Relaxed surfaces of Hf2Se (P63/mmc)

Miller indices refer to the conventional cell with roughly a = 3.4 Å, c = 12.2 Å. A slab's termination, or an adsorbate's site, needn't be the most stable one. Unless it was free, the lattice is the bulk crystal's, which may come from another functional.

A (0001) slab (8 Hf and 4 Se atoms), relaxed in RPBE:
12
Lattice="3.4733 0 0 0 6.016 0 0 0 27.3946" pbc="T T F"
Se 0 0.097 7.637
Hf 1.737 4.982 9.369
Hf 0 2.007 9.463
Hf 1.737 0.962 11.762
Hf 0 4.008 11.757
Se 1.737 2.985 13.681
Se 0 5.993 13.713
Hf 1.737 1 15.638
Hf 0 3.97 15.633
Hf 1.737 5.015 17.931
Hf 0 1.974 18.026
Se 1.737 3.105 19.758

A (0001) slab with H added as an adsorbate (1 H, 16 Hf and 8 Se atoms), relaxed in RPBE with the first 14 atoms held:
25
Lattice="3.4733 6.016 0 -3.4733 6.016 0 0 0 27.3946" pbc="T T F"
Se 0 0.097 6.387
Se 0 6.113 6.387
Hf -1.737 4.982 8.119
Hf 1.737 4.982 8.119
Hf 0 2.007 8.213
Hf 0 8.023 8.213
Hf 0 4.008 10.507
Hf -1.737 6.978 10.512
Hf 1.737 6.978 10.512
Hf 0 10.024 10.507
Se -1.737 9.001 12.431
Se 1.737 9.001 12.431
Se 0 5.993 12.463
Se 0 12.009 12.463
Hf 0 3.969 14.359
Hf -1.736 7.014 14.388
Hf 1.736 7.014 14.388
Hf 0 9.988 14.389
Hf -1.69 4.999 16.693
Hf 1.69 4.999 16.693
Hf 0 2 16.753
Hf 0 7.974 16.811
H 0 5.969 17.626
Se -1.714 3.057 18.53
Se 1.714 3.057 18.53

A (0001) slab with H added as an adsorbate (1 H, 16 Hf and 8 Se atoms), relaxed in RPBE with the first 14 atoms held:
25
Lattice="3.4733 6.016 0 -3.4733 6.016 0 0 0 27.3946" pbc="T T F"
Se 0 0.097 6.387
Se 0 6.113 6.387
Hf -1.737 4.982 8.119
Hf 1.737 4.982 8.119
Hf 0 2.007 8.213
Hf 0 8.023 8.213
Hf 0 4.008 10.507
Hf -1.737 6.978 10.512
Hf 1.737 6.978 10.512
Hf 0 10.024 10.507
Se -1.737 9.001 12.431
Se 1.737 9.001 12.431
Se 0 5.993 12.463
Se 0 12.009 12.463
Hf 1.737 7.012 14.332
Hf 0.003 3.971 14.395
Hf -1.737 7.017 14.386
Hf -0.003 9.987 14.395
H 1.737 6.999 16.341
Hf -1.737 5.031 16.698
Hf 1.737 4.968 16.699
Hf 0.043 1.99 16.777
Hf -0.043 8.006 16.777
Se -1.737 3.055 18.503
Se 1.737 3.08 18.533

A (0001) slab with OH added as an adsorbate (1 H, 16 Hf, 1 O and 8 Se atoms), relaxed in RPBE with the first 14 atoms held:
26
Lattice="3.4733 6.016 0 -3.4733 6.016 0 0 0 27.3946" pbc="T T F"
Se 0 0.097 6.387
Se 0 6.113 6.387
Hf -1.737 4.982 8.119
Hf 1.737 4.982 8.119
Hf 0 2.007 8.213
Hf 0 8.023 8.213
Hf 0 4.008 10.507
Hf -1.737 6.978 10.512
Hf 1.737 6.978 10.512
Hf 0 10.024 10.507
Se -1.737 9.001 12.431
Se 1.737 9.001 12.431
Se 0 5.993 12.463
Se 0 12.009 12.463
Hf 0 3.979 14.371
Hf -1.728 7.008 14.384
Hf 1.728 7.007 14.383
Hf 0 9.991 14.379
Hf -0.001 1.966 16.731
Hf -1.715 4.994 16.705
Hf 1.715 4.993 16.706
Hf 0.001 7.975 16.817
O 0.001 5.942 17.869
Se -1.705 3.028 18.545
Se 1.705 3.025 18.543
H 0 5.827 18.838

A (0001) slab with Cl added as an adsorbate (1 Cl, 16 Hf and 8 Se atoms), relaxed in RPBE with the first 14 atoms held:
25
Lattice="3.4733 6.016 0 -3.4733 6.016 0 0 0 27.3946" pbc="T T F"
Se 0 0.097 6.387
Se 0 6.113 6.387
Hf -1.737 4.982 8.119
Hf 1.737 4.982 8.119
Hf 0 2.007 8.213
Hf 0 8.023 8.213
Hf 0 4.008 10.507
Hf -1.737 6.978 10.512
Hf 1.737 6.978 10.512
Hf 0 10.024 10.507
Se -1.737 9.001 12.431
Se 1.737 9.001 12.431
Se 0 5.993 12.463
Se 0 12.009 12.463
Hf 0 3.969 14.36
Hf -1.735 7.006 14.394
Hf 1.735 7.006 14.394
Hf 0 9.996 14.381
Hf -1.702 4.974 16.704
Hf 1.701 4.974 16.704
Hf 0 2.018 16.789
Hf 0 8.016 16.756
Cl 0 11.985 18.413
Se -1.712 9.041 18.534
Se 1.712 9.041 18.534
